Relaxed point defects in ZrN2Zn2O (P63mc)

Each is one defect in a periodic cell, named by the atoms that it adds and removes. Nearby atoms may have rearranged, and its site needn't be the most stable one. Unless it was free, the lattice is the bulk crystal's, which may come from another functional.

One interstitial Zn atom (N36O18Zn37Zr18, charge +2), loosely relaxed in r2SCAN:
109
Lattice="9.7971 0 0 4.8986 8.4846 0 0 0 15.8045" pbc="T T T"
Zr 6.552 0.014 0.023
Zr 4.924 2.845 0.036
Zr 8.182 2.835 0.041
Zr 3.28 5.673 0.025
Zr 6.549 5.672 0.041
Zr 9.815 5.673 0.025
N 11.433 4.697 0.945
N 9.786 7.556 0.944
N 13.08 7.552 0.942
N 3.235 1.867 0.996
N 6.533 1.889 0.984
N 9.835 1.864 1.001
N 4.903 4.714 0.982
N 8.167 4.711 0.982
N 6.529 7.585 0.997
Zn 1.637 0.946 1.762
Zn 11.446 4.737 2.93
Zn 9.825 7.546 2.93
Zn 13.059 7.541 2.927
Zn 6.548 1.899 2.964
Zn 3.5 2.021 3.047
Zn 4.917 4.721 2.962
Zn 8.174 4.719 2.963
Zn 9.592 2.016 3.065
Zn 6.541 7.296 3.058
O 11.439 6.605 3.627
O 1.642 0.948 3.668
O 4.956 0.922 3.663
O 8.13 0.915 3.665
O 3.276 3.832 3.662
O 6.543 3.779 3.65
O 9.813 3.832 3.661
O 4.858 6.583 3.664
O 8.224 6.583 3.66
Zn 1.637 0.945 5.609
Zn 4.914 0.933 5.602
Zn 8.157 0.933 5.604
Zn 3.265 3.79 5.601
Zn 6.535 3.773 5.59
Zn 9.804 3.793 5.601
Zn 4.887 6.598 5.603
Zn 8.186 6.595 5.6
Zn 11.434 6.602 5.566
N 3.279 1.896 6.495
N 6.541 1.895 6.512
N 9.803 1.898 6.495
N 4.909 4.721 6.513
N 8.172 4.72 6.513
N 11.438 4.727 6.507
N 6.543 7.544 6.496
N 9.81 7.545 6.508
N 13.067 7.546 6.513
Zr 4.883 2.81 7.913
Zr 8.137 2.811 7.916
Zr 11.409 2.814 7.915
Zr 6.511 5.627 7.916
Zr 9.78 5.637 7.916
Zr 13.036 5.633 7.915
Zr 8.149 8.462 7.915
Zr 11.404 8.461 7.914
Zr 14.673 8.465 7.916
N 1.632 0.939 8.855
N 4.893 0.939 8.864
N 8.16 0.937 8.864
N 3.263 3.763 8.864
N 6.527 3.765 8.88
N 9.793 3.764 8.865
N 4.894 6.594 8.863
N 8.16 6.594 8.864
N 11.427 6.594 8.862
Zn 1.625 0.937 10.814
Zn 4.899 0.941 10.821
Zn 8.146 0.938 10.823
Zn 3.266 3.771 10.822
Zn 6.523 3.764 10.84
Zn 9.78 3.768 10.823
Zn 4.886 6.583 10.822
Zn 8.154 6.583 10.823
Zn 11.42 6.592 10.809
O 3.262 1.883 11.52
O 9.787 1.88 11.521
O 11.422 4.71 11.53
O 6.522 7.534 11.521
O 9.791 7.535 11.528
O 13.052 7.533 11.53
O 6.525 1.881 11.563
O 4.893 4.709 11.565
O 8.157 4.708 11.566
Zn 3.283 1.895 13.413
Zn 9.776 1.898 13.414
Zn 11.425 4.763 13.422
Zn 6.532 7.515 13.413
Zn 9.839 7.509 13.42
Zn 13.014 7.51 13.422
Zn 6.528 1.89 13.471
Zn 4.905 4.706 13.473
Zn 8.149 4.703 13.475
N 1.625 0.933 14.369
N 4.894 0.936 14.405
N 8.156 0.934 14.409
N 3.263 3.765 14.407
N 9.787 3.763 14.419
N 4.892 6.592 14.417
N 8.156 6.592 14.418
N 11.423 6.592 14.419
N 6.526 3.763 14.475
Zr 11.451 2.919 15.638
Zr 8.251 8.465 15.637
Zr 14.641 8.464 15.627

One interstitial Zn atom (N36O18Zn37Zr18, charge +1, atomic moments summing to 0.7 μB), loosely relaxed in r2SCAN:
109
Lattice="9.7971 0 0 4.8986 8.4846 0 0 0 15.8045" pbc="T T T"
Zr 6.552 0.038 0.01
Zr 4.918 2.859 0.012
Zr 8.191 2.854 0.02
Zr 3.281 5.681 0.009
Zr 6.555 5.687 0.035
Zr 9.819 5.679 0.008
N 11.434 4.694 0.943
N 9.789 7.545 0.947
N 13.078 7.544 0.947
N 3.245 1.857 1.019
N 6.536 1.885 0.983
N 9.828 1.852 1.026
N 4.903 4.721 0.979
N 8.168 4.716 0.988
N 6.532 7.579 1.014
Zn 1.642 0.946 1.763
Zn 6.54 1.878 2.942
Zn 4.911 4.705 2.944
Zn 11.437 4.722 2.911
Zn 9.817 7.529 2.916
Zn 13.056 7.526 2.916
Zn 3.508 2.015 3.035
Zn 9.578 2.004 3.045
Zn 8.166 4.701 2.952
Zn 6.537 7.281 3.04
O 11.435 6.59 3.636
O 1.636 0.93 3.68
O 4.954 0.906 3.675
O 8.121 0.902 3.677
O 3.271 3.824 3.672
O 6.535 3.76 3.659
O 9.806 3.819 3.672
O 4.855 6.565 3.673
O 8.217 6.564 3.672
Zn 1.638 0.942 5.601
Zn 4.914 0.931 5.603
Zn 8.156 0.932 5.605
Zn 3.265 3.785 5.601
Zn 6.534 3.769 5.589
Zn 9.803 3.786 5.601
Zn 4.887 6.595 5.602
Zn 8.184 6.591 5.6
Zn 11.434 6.598 5.566
N 3.278 1.892 6.504
N 6.541 1.893 6.526
N 9.804 1.893 6.505
N 4.909 4.718 6.523
N 8.171 4.716 6.524
N 11.437 4.722 6.516
N 6.543 7.542 6.505
N 9.809 7.542 6.517
N 13.068 7.544 6.523
Zr 4.876 2.807 7.92
Zr 8.145 2.806 7.922
Zr 11.41 2.809 7.92
Zr 6.51 5.631 7.92
Zr 9.782 5.635 7.921
Zr 13.035 5.63 7.919
Zr 8.146 8.462 7.92
Zr 11.404 8.457 7.921
Zr 14.677 8.464 7.921
N 1.632 0.936 8.862
N 4.894 0.936 8.869
N 8.159 0.932 8.87
N 3.261 3.762 8.87
N 6.528 3.762 8.88
N 9.796 3.763 8.87
N 4.892 6.592 8.868
N 8.162 6.592 8.868
N 11.427 6.591 8.867
Zn 1.626 0.94 10.825
Zn 4.9 0.942 10.832
Zn 8.147 0.939 10.834
Zn 3.266 3.773 10.832
Zn 6.523 3.766 10.848
Zn 9.781 3.771 10.833
Zn 4.888 6.586 10.832
Zn 8.154 6.586 10.832
Zn 11.421 6.593 10.82
O 3.263 1.884 11.518
O 9.788 1.882 11.518
O 11.423 4.712 11.523
O 6.523 7.537 11.52
O 9.791 7.537 11.524
O 13.053 7.536 11.527
O 6.526 1.883 11.557
O 4.895 4.712 11.556
O 8.156 4.711 11.555
Zn 3.287 1.91 13.42
Zn 9.782 1.91 13.42
Zn 11.429 4.766 13.425
Zn 6.532 7.534 13.424
Zn 9.84 7.521 13.425
Zn 13.014 7.519 13.428
Zn 6.534 1.903 13.475
Zn 4.908 4.719 13.475
Zn 8.153 4.718 13.475
N 8.16 0.946 14.385
N 1.63 0.953 14.358
N 4.902 0.951 14.386
N 3.269 3.786 14.381
N 6.531 3.783 14.444
N 9.789 3.784 14.388
N 4.894 6.609 14.398
N 8.157 6.609 14.403
N 11.423 6.601 14.4
Zr 11.448 2.915 15.632
Zr 8.254 8.481 15.638
Zr 14.635 8.478 15.633

One interstitial Zr atom (N36O18Zn36Zr19, charge +4), loosely relaxed in r2SCAN:
109
Lattice="9.7971 0 0 4.8986 8.4846 0 0 0 15.8045" pbc="T T T"
Zr 3.293 0.013 0.057
Zr 6.538 0.011 0.055
Zr 4.914 2.828 0.063
Zr 3.276 5.659 0.102
Zr 6.555 5.658 0.109
N 9.804 1.815 0.965
N 3.241 1.887 0.974
N 6.566 1.885 0.971
N 11.391 4.634 1.048
N 4.904 4.726 1.033
N 9.804 7.523 0.997
N 6.425 7.62 1.044
N 13.175 7.615 1.035
N 8.217 4.635 1.054
Zn 9.809 3.524 1.875
Zr 9.826 0.6 2.643
Zn 6.854 7.269 2.919
Zn 12.794 7.269 2.919
Zn 3.355 1.925 2.958
Zn 6.497 1.92 2.959
Zn 4.919 4.777 3.013
Zn 9.825 7.584 2.975
Zn 11.575 4.719 3.15
Zn 8.062 4.721 3.155
O 1.741 0.841 3.626
O 8.109 0.841 3.624
O 4.917 6.876 3.575
O 4.922 0.947 3.654
O 3.359 3.772 3.695
O 6.479 3.771 3.693
O 9.819 3.848 3.72
O 8.328 6.542 3.758
O 11.316 6.543 3.756
Zn 1.674 0.93 5.62
Zn 4.914 0.932 5.604
Zn 8.158 0.938 5.619
Zn 9.815 3.719 5.646
Zn 3.299 3.756 5.648
Zn 6.525 3.757 5.647
Zn 4.91 6.635 5.595
Zn 8.2 6.583 5.691
Zn 11.422 6.591 5.69
N 3.29 1.878 6.512
N 6.548 1.878 6.51
N 9.821 1.85 6.49
N 4.916 4.747 6.498
N 8.184 4.692 6.524
N 11.451 4.697 6.527
N 6.554 7.537 6.505
N 13.077 7.542 6.505
N 9.814 7.55 6.546
Zr 1.628 2.795 7.933
Zr 4.888 2.784 7.932
Zr 8.144 2.797 7.934
Zr 3.26 5.626 7.935
Zr 6.514 5.623 7.934
Zr 9.785 5.613 7.946
Zr 8.156 8.447 7.937
Zr 4.886 8.455 7.932
Zr 11.416 8.45 7.937
N 1.637 0.922 8.87
N 4.904 0.928 8.883
N 8.17 0.924 8.871
N 9.803 3.742 8.872
N 3.277 3.751 8.878
N 6.532 3.751 8.881
N 4.904 6.582 8.884
N 8.168 6.578 8.88
N 11.435 6.58 8.879
Zn 1.64 0.92 10.818
Zn 4.891 0.918 10.826
Zn 8.144 0.919 10.818
Zn 3.273 3.762 10.832
Zn 6.515 3.761 10.835
Zn 9.792 3.767 10.816
Zn 4.892 6.574 10.835
Zn 8.171 6.58 10.823
Zn 11.41 6.579 10.823
O 3.269 1.872 11.545
O 6.519 1.871 11.55
O 9.792 1.867 11.491
O 6.536 7.518 11.541
O 13.05 7.517 11.542
O 4.897 4.7 11.589
O 8.159 4.701 11.556
O 11.43 4.699 11.551
O 9.793 7.525 11.587
Zn 3.331 1.829 13.422
Zn 6.464 1.829 13.426
Zn 9.803 1.943 13.352
Zn 8.147 4.73 13.439
Zn 11.446 4.728 13.434
Zn 6.637 7.465 13.412
Zn 12.962 7.465 13.414
Zn 4.898 4.697 13.484
Zn 9.798 7.547 13.474
N 1.649 0.917 14.375
N 8.146 0.915 14.383
N 9.796 3.751 14.403
N 4.896 0.917 14.477
N 3.272 3.764 14.465
N 6.527 3.765 14.479
N 4.898 6.556 14.463
N 8.156 6.572 14.498
N 11.436 6.569 14.493
Zr 4.914 8.444 15.462
Zr 1.728 2.812 15.627
Zr 8.107 2.808 15.624
Zr 9.814 5.687 15.755

One interstitial Zr atom (N36O18Zn36Zr19, charge +3, atomic moments summing to 0.8 μB), loosely relaxed in r2SCAN:
109
Lattice="9.7971 0 0 4.8986 8.4846 0 0 0 15.8045" pbc="T T T"
Zr 3.294 0.023 0.042
Zr 6.558 0.021 0.053
Zr 4.921 2.839 0.058
Zr 3.296 5.682 0.081
Zr 6.565 5.675 0.091
N 9.814 1.871 0.944
N 3.249 1.897 0.974
N 6.575 1.898 0.971
N 4.91 4.73 1.028
N 8.218 4.654 1.047
N 11.396 4.661 1.05
N 9.811 7.535 0.997
N 6.465 7.607 1.051
N 13.164 7.615 1.081
Zn 9.808 3.547 1.878
Zr 9.785 0.544 2.552
Zn 6.827 7.268 2.945
Zn 3.308 1.9 2.957
Zn 6.493 1.907 2.954
Zn 4.913 4.759 3.001
Zn 12.783 7.254 2.963
Zn 9.814 7.575 2.968
Zn 8.043 4.726 3.13
Zn 11.583 4.722 3.125
O 1.703 0.813 3.617
O 8.091 0.836 3.626
O 4.906 6.778 3.611
O 4.902 0.942 3.656
O 3.346 3.753 3.699
O 6.478 3.758 3.697
O 9.81 3.886 3.723
O 8.316 6.54 3.767
O 11.294 6.532 3.777
Zn 1.657 0.923 5.602
Zn 4.908 0.93 5.6
Zn 8.161 0.933 5.604
Zn 3.291 3.749 5.644
Zn 9.81 3.715 5.636
Zn 6.523 3.75 5.643
Zn 4.904 6.609 5.6
Zn 8.196 6.579 5.693
Zn 11.412 6.581 5.701
N 9.814 1.849 6.498
N 3.28 1.87 6.514
N 6.545 1.871 6.512
N 4.911 4.727 6.513
N 8.179 4.688 6.532
N 11.446 4.689 6.538
N 6.547 7.53 6.513
N 13.071 7.534 6.511
N 9.808 7.546 6.554
Zr 1.62 2.787 7.93
Zr 4.886 2.783 7.932
Zr 8.14 2.79 7.931
Zr 3.257 5.62 7.939
Zr 6.509 5.617 7.937
Zr 4.88 8.448 7.925
Zr 8.149 8.443 7.934
Zr 11.416 8.448 7.937
Zr 9.778 5.607 7.952
N 1.631 0.915 8.871
N 4.899 0.922 8.881
N 8.167 0.919 8.874
N 3.27 3.743 8.879
N 6.529 3.745 8.882
N 9.797 3.735 8.878
N 4.9 6.578 8.885
N 8.162 6.574 8.884
N 11.43 6.574 8.884
Zn 1.646 0.921 10.824
Zn 4.898 0.921 10.827
Zn 8.153 0.923 10.826
Zn 3.277 3.762 10.837
Zn 6.522 3.763 10.839
Zn 9.797 3.765 10.828
Zn 4.898 6.579 10.84
Zn 8.173 6.583 10.832
Zn 11.418 6.583 10.833
O 3.276 1.874 11.538
O 6.525 1.873 11.541
O 9.8 1.867 11.498
O 11.436 4.702 11.549
O 6.539 7.52 11.541
O 13.057 7.522 11.544
O 4.901 4.702 11.576
O 8.163 4.703 11.552
O 9.798 7.529 11.58
Zn 3.339 1.845 13.426
Zn 6.478 1.837 13.427
Zn 9.826 1.922 13.371
Zn 8.168 4.744 13.443
Zn 11.456 4.736 13.44
Zn 6.609 7.487 13.425
Zn 13.007 7.487 13.427
Zn 4.908 4.707 13.481
Zn 9.805 7.554 13.475
N 1.677 0.929 14.354
N 8.145 0.927 14.374
N 9.809 3.765 14.382
N 4.91 0.927 14.469
N 3.285 3.773 14.451
N 6.536 3.771 14.458
N 4.904 6.557 14.451
N 8.166 6.584 14.479
N 11.442 6.583 14.475
Zr 4.927 8.479 15.52
Zr 1.724 2.82 15.633
Zr 8.126 2.82 15.615
Zr 9.834 5.707 15.766

O in place of one N atom (N35O19Zn36Zr18, charge +1), loosely relaxed in r2SCAN:
108
Lattice="9.7971 0 0 4.8986 8.4846 0 0 0 15.8045" pbc="T T T"
Zr 3.294 0.012 0.031
Zr 6.551 0.017 0.03
Zr 9.817 5.682 0.032
Zr 4.931 2.846 0.058
Zr 3.286 5.679 0.06
Zr 6.556 5.67 0.054
N 3.25 1.898 0.972
N 6.564 1.893 0.982
O 9.798 1.89 0.972
N 4.902 4.719 0.99
N 8.176 4.691 0.979
N 11.43 4.695 0.977
N 9.804 7.545 0.983
N 6.514 7.562 0.975
N 13.086 7.565 0.98
Zn 3.293 1.902 2.956
Zn 6.542 1.897 2.965
Zn 9.816 1.898 3.039
Zn 4.914 4.722 2.971
Zn 8.169 4.722 2.962
Zn 11.457 4.728 2.96
Zn 6.542 7.542 2.96
Zn 9.811 7.55 2.964
Zn 13.078 7.545 2.964
O 1.649 0.953 3.631
O 4.912 0.951 3.648
O 8.184 0.954 3.637
O 9.813 3.78 3.634
O 8.173 6.605 3.646
O 11.444 6.608 3.649
O 3.279 3.778 3.652
O 6.544 3.776 3.655
O 4.91 6.607 3.654
Zn 1.644 0.944 5.574
Zn 4.905 0.947 5.579
Zn 8.168 0.945 5.58
Zn 3.273 3.773 5.582
Zn 6.537 3.773 5.585
Zn 9.803 3.779 5.577
Zn 4.905 6.602 5.584
Zn 8.169 6.601 5.578
Zn 11.437 6.603 5.58
N 3.276 1.893 6.512
N 6.543 1.892 6.518
N 9.811 1.895 6.507
N 4.909 4.722 6.52
N 8.176 4.722 6.516
N 11.441 4.722 6.512
N 9.807 7.55 6.512
N 6.543 7.552 6.514
N 13.074 7.551 6.518
Zr 4.872 2.806 7.92
Zr 8.146 2.806 7.918
Zr 11.414 2.809 7.915
Zr 6.509 5.637 7.92
Zr 9.782 5.638 7.916
Zr 13.038 5.629 7.921
Zr 8.147 8.464 7.916
Zr 11.403 8.459 7.918
Zr 14.678 8.463 7.917
N 1.632 0.939 8.874
N 4.896 0.938 8.88
N 8.16 0.935 8.874
N 3.263 3.765 8.884
N 6.528 3.764 8.878
N 9.796 3.766 8.873
N 4.892 6.594 8.879
N 8.163 6.594 8.875
N 11.429 6.594 8.88
Zn 1.621 0.934 10.841
Zn 4.884 0.931 10.845
Zn 8.149 0.932 10.842
Zn 6.516 3.762 10.847
Zn 9.785 3.761 10.84
Zn 4.884 6.589 10.849
Zn 8.153 6.591 10.842
Zn 11.415 6.589 10.846
Zn 3.256 3.763 10.852
O 3.255 1.877 11.565
O 6.52 1.877 11.562
O 9.786 1.877 11.552
O 4.89 4.707 11.582
O 8.154 4.706 11.558
O 11.419 4.705 11.565
O 6.521 7.534 11.561
O 9.786 7.534 11.568
O 13.051 7.533 11.564
Zn 3.273 1.864 13.474
Zn 6.514 1.867 13.473
Zn 9.795 1.883 13.462
Zn 4.896 4.711 13.497
Zn 8.172 4.729 13.468
Zn 11.418 4.727 13.475
Zn 6.55 7.536 13.471
Zn 9.794 7.538 13.483
Zn 13.04 7.535 13.475
N 1.619 0.939 14.439
N 4.891 0.939 14.443
N 8.161 0.939 14.437
N 6.54 3.757 14.45
N 9.789 3.754 14.437
N 8.155 6.588 14.439
N 11.426 6.588 14.443
N 3.251 3.757 14.455
N 4.894 6.608 14.457
Zr 1.691 2.872 15.766
Zr 8.138 2.871 15.766
Zr 4.914 8.456 15.767

O in place of one Zn atom (N36O19Zn35Zr18, charge +2), loosely relaxed in r2SCAN:
108
Lattice="9.7971 0 0 4.8986 8.4846 0 0 0 15.8045" pbc="T T T"
Zr 3.308 0.032 0.066
Zr 4.926 2.852 0.067
Zr 3.301 5.676 0.073
Zr 9.84 5.687 0.07
Zr 11.425 8.482 0.061
N 6.592 1.898 0.943
N 9.789 1.882 0.909
N 13.104 7.588 0.944
N 3.287 1.917 0.995
N 4.932 4.733 0.976
N 8.17 4.722 0.992
N 11.465 4.719 0.993
N 6.538 7.548 0.989
N 9.872 7.591 1.042
Zn 6.57 1.9 2.938
Zn 9.815 1.897 2.903
Zn 13.094 7.568 2.938
Zn 3.29 1.906 2.968
Zn 4.922 4.728 2.962
Zn 8.184 4.723 2.978
Zn 11.458 4.725 2.968
Zn 6.547 7.555 2.975
Zn 9.832 7.563 3.024
O 1.644 0.961 3.636
O 8.192 0.959 3.639
O 6.55 3.777 3.645
O 9.818 3.772 3.638
O 4.913 6.613 3.646
O 4.934 0.974 3.656
O 3.292 3.787 3.656
O 8.185 6.612 3.651
O 11.472 6.615 3.657
Zn 1.633 0.949 5.562
Zn 8.172 0.946 5.565
Zn 4.912 0.957 5.579
Zn 3.274 3.772 5.577
Zn 6.539 3.77 5.571
Zn 9.806 3.766 5.564
Zn 4.905 6.603 5.572
Zn 8.178 6.604 5.577
Zn 11.453 6.602 5.58
N 3.276 1.893 6.514
N 6.548 1.898 6.516
N 9.812 1.895 6.513
N 4.913 4.722 6.512
N 8.181 4.721 6.508
N 11.444 4.718 6.514
N 6.548 7.553 6.508
N 9.814 7.551 6.504
N 13.082 7.551 6.518
Zr 4.876 2.814 7.929
Zr 8.151 2.807 7.927
Zr 11.414 2.812 7.931
Zr 6.516 5.642 7.917
Zr 9.783 5.635 7.92
Zr 13.044 5.631 7.93
Zr 8.143 8.473 7.919
Zr 11.407 8.468 7.924
Zr 14.677 8.475 7.927
N 1.637 0.938 8.884
N 4.896 0.939 8.87
N 8.157 0.935 8.877
N 3.266 3.766 8.887
N 6.533 3.77 8.872
N 9.798 3.77 8.884
N 4.9 6.596 8.872
N 8.166 6.596 8.87
N 11.429 6.595 8.87
Zn 4.864 0.922 10.831
Zn 6.54 3.79 10.839
Zn 4.92 6.593 10.839
Zn 8.167 6.596 10.841
Zn 11.397 6.577 10.832
Zn 8.171 0.947 10.871
Zn 1.576 0.955 10.877
Zn 9.784 3.708 10.878
Zn 3.254 3.761 10.861
O 6.499 1.889 11.524
O 9.766 1.862 11.483
O 13.052 7.51 11.526
O 3.256 1.875 11.566
O 4.897 4.71 11.559
O 8.171 4.721 11.56
O 11.418 4.708 11.566
O 6.544 7.537 11.559
O 9.795 7.538 11.568
Zn 6.252 2.016 13.387
Zn 13.037 7.23 13.388
Zn 3.202 1.881 13.474
Zn 4.901 4.713 13.473
Zn 8.224 4.725 13.467
Zn 11.396 4.655 13.473
Zn 9.787 7.539 13.485
Zn 6.569 7.592 13.465
O 9.063 1.475 13.851
N 8.012 0.855 14.217
N 4.907 0.94 14.439
N 3.271 3.77 14.427
N 6.555 3.767 14.406
N 4.908 6.614 14.405
N 11.433 6.601 14.439
N 1.769 0.878 14.54
N 9.813 3.92 14.541
N 8.179 6.607 14.471
Zr 0.131 0.011 15.786
Zr 1.657 2.845 15.774
Zr 8.232 2.944 15.795
Zr 6.57 5.685 15.793

O in place of one Zn atom (N36O19Zn35Zr18, charge -2), loosely relaxed in r2SCAN:
108
Lattice="9.7971 0 0 4.8986 8.4846 0 0 0 15.8045" pbc="T T T"
Zr 4.918 2.841 0.047
Zr 13.075 5.688 0.049
Zr 3.252 0.041 0.1
Zr 6.527 0.009 0.106
Zr 9.814 5.64 0.103
N 9.788 1.887 0.93
N 3.268 1.942 1
N 6.54 1.925 0.986
N 4.917 4.733 0.964
N 8.135 4.685 0.96
N 11.473 4.699 1.002
N 6.483 7.548 0.956
N 13.095 7.544 0.984
N 9.825 7.571 1.057
Zn 3.281 1.909 2.943
Zn 6.551 1.905 2.928
Zn 9.808 1.895 2.874
Zn 4.919 4.727 2.92
Zn 8.166 4.709 2.911
Zn 11.455 4.72 2.945
Zn 6.523 7.553 2.909
Zn 13.088 7.555 2.927
Zn 9.812 7.554 2.998
O 1.638 0.953 3.656
O 4.913 0.965 3.681
O 8.182 0.957 3.661
O 3.293 3.789 3.675
O 6.539 3.785 3.67
O 9.805 3.776 3.656
O 4.912 6.602 3.669
O 8.156 6.6 3.66
O 11.454 6.607 3.68
Zn 1.634 0.95 5.572
Zn 4.905 0.956 5.589
Zn 8.173 0.952 5.575
Zn 3.276 3.78 5.587
Zn 6.538 3.779 5.583
Zn 9.801 3.773 5.573
Zn 4.906 6.606 5.582
Zn 8.164 6.602 5.576
Zn 11.441 6.605 5.589
N 3.278 1.902 6.527
N 6.544 1.901 6.528
N 9.808 1.898 6.528
N 4.912 4.728 6.535
N 8.174 4.727 6.523
N 11.445 4.725 6.527
N 6.542 7.554 6.523
N 9.808 7.555 6.517
N 13.077 7.555 6.527
Zr 4.884 2.811 7.93
Zr 8.148 2.809 7.933
Zr 11.409 2.809 7.929
Zr 6.514 5.64 7.929
Zr 9.774 5.639 7.92
Zr 13.046 5.645 7.929
Zr 8.143 8.467 7.92
Zr 11.419 8.473 7.925
Zr 14.675 8.472 7.932
N 1.642 0.936 8.864
N 4.897 0.94 8.877
N 8.156 0.939 8.875
N 3.267 3.773 8.883
N 6.531 3.773 8.885
N 9.797 3.782 8.865
N 4.901 6.599 8.885
N 8.163 6.6 8.884
N 11.426 6.599 8.876
Zn 4.886 0.925 10.857
Zn 1.599 0.975 10.888
Zn 8.224 0.978 10.908
Zn 9.809 3.724 10.889
Zn 3.264 3.77 10.873
Zn 6.547 3.77 10.873
Zn 4.906 6.61 10.872
Zn 8.168 6.601 10.87
Zn 11.408 6.598 10.856
O 9.816 1.895 11.406
O 3.285 1.886 11.547
O 6.518 1.877 11.523
O 4.906 4.717 11.541
O 8.177 4.725 11.549
O 11.439 4.731 11.548
O 6.546 7.546 11.547
O 13.049 7.534 11.52
O 9.795 7.541 11.587
Zn 6.361 1.89 13.439
Zn 12.986 7.406 13.437
Zn 3.257 1.871 13.485
Zn 4.91 4.721 13.485
Zn 8.245 4.723 13.483
Zn 11.411 4.728 13.486
Zn 9.779 7.537 13.549
Zn 6.577 7.613 13.48
O 9.096 1.513 14.12
N 7.898 0.788 14.403
N 3.276 3.781 14.386
N 6.55 3.752 14.359
N 4.891 6.625 14.36
N 8.152 6.596 14.448
N 1.825 0.895 14.524
N 4.88 0.938 14.451
N 9.852 3.977 14.533
N 11.417 6.598 14.454
Zr 9.807 0.085 15.632
Zr 8.223 2.815 15.641
Zr 11.417 2.836 15.665
Zr 6.569 5.693 15.795

O in place of one Zn atom (N36O19Zn35Zr18, charge -4), loosely relaxed in r2SCAN:
108
Lattice="9.7971 0 0 4.8986 8.4846 0 0 0 15.8045" pbc="T T T"
Zr 4.912 2.809 0.015
Zr 6.569 5.683 0.012
Zr 13.051 5.682 0.015
Zr 3.243 0.033 0.172
Zr 6.579 0.032 0.175
Zr 9.811 5.628 0.173
N 4.901 4.716 0.938
N 9.796 1.886 0.963
N 3.254 1.964 0.967
N 6.548 1.962 0.973
N 8.119 4.671 0.969
N 11.489 4.665 0.965
N 6.471 7.526 0.97
N 13.136 7.522 0.973
N 9.809 7.553 1.072
Zn 9.81 1.894 2.85
Zn 3.258 1.917 2.885
Zn 6.563 1.917 2.893
Zn 4.909 4.72 2.874
Zn 8.164 4.693 2.889
Zn 11.452 4.69 2.883
Zn 6.515 7.553 2.89
Zn 13.105 7.555 2.893
Zn 9.813 7.552 2.992
O 1.645 0.947 3.679
O 8.169 0.946 3.681
O 4.907 0.976 3.682
O 3.288 3.785 3.683
O 6.527 3.786 3.683
O 9.806 3.78 3.68
O 4.909 6.589 3.683
O 8.155 6.593 3.68
O 11.463 6.59 3.681
Zn 1.635 0.948 5.575
Zn 8.171 0.947 5.577
Zn 4.903 0.959 5.578
Zn 3.274 3.775 5.581
Zn 6.535 3.776 5.582
Zn 9.803 3.77 5.576
Zn 4.904 6.599 5.581
Zn 8.163 6.597 5.576
Zn 11.445 6.595 5.577
N 3.276 1.899 6.54
N 6.541 1.899 6.538
N 9.807 1.893 6.545
N 4.91 4.722 6.546
N 8.172 4.72 6.536
N 11.445 4.72 6.54
N 6.54 7.548 6.536
N 13.077 7.547 6.537
N 9.809 7.551 6.52
Zr 4.879 2.806 7.936
Zr 8.146 2.805 7.942
Zr 11.407 2.804 7.943
Zr 6.512 5.635 7.934
Zr 9.774 5.631 7.923
Zr 13.043 5.636 7.935
Zr 8.139 8.465 7.923
Zr 11.414 8.466 7.921
Zr 14.675 8.467 7.941
N 1.64 0.93 8.874
N 4.896 0.932 8.877
N 8.15 0.93 8.873
N 3.265 3.767 8.887
N 6.527 3.768 8.886
N 9.794 3.777 8.874
N 4.897 6.591 8.885
N 8.165 6.596 8.877
N 11.423 6.595 8.876
Zn 4.881 0.904 10.872
Zn 1.58 0.955 10.928
Zn 8.184 0.95 10.926
Zn 9.783 3.714 10.929
Zn 3.243 3.756 10.894
Zn 6.525 3.757 10.891
Zn 4.886 6.596 10.888
Zn 8.175 6.602 10.872
Zn 11.391 6.597 10.871
O 9.78 1.872 11.377
O 3.27 1.866 11.51
O 6.498 1.867 11.511
O 4.887 4.705 11.514
O 8.152 4.725 11.512
O 11.416 4.722 11.511
O 6.537 7.522 11.512
O 13.033 7.517 11.511
O 9.786 7.531 11.599
Zn 3.335 1.823 13.468
Zn 6.473 1.826 13.471
Zn 4.896 4.711 13.487
Zn 8.179 4.795 13.469
Zn 11.412 4.806 13.468
Zn 6.607 7.515 13.469
Zn 12.985 7.522 13.471
Zn 9.796 7.541 13.63
O 9.803 1.89 14.314
N 3.246 3.758 14.294
N 6.54 3.758 14.307
N 4.892 6.61 14.311
N 4.898 0.951 14.447
N 11.439 6.593 14.449
N 2.002 0.727 14.484
N 7.804 0.734 14.476
N 9.796 4.201 14.489
N 8.144 6.587 14.451
Zr 11.322 2.765 15.439
Zr 9.808 0.146 15.468
Zr 8.292 2.766 15.463
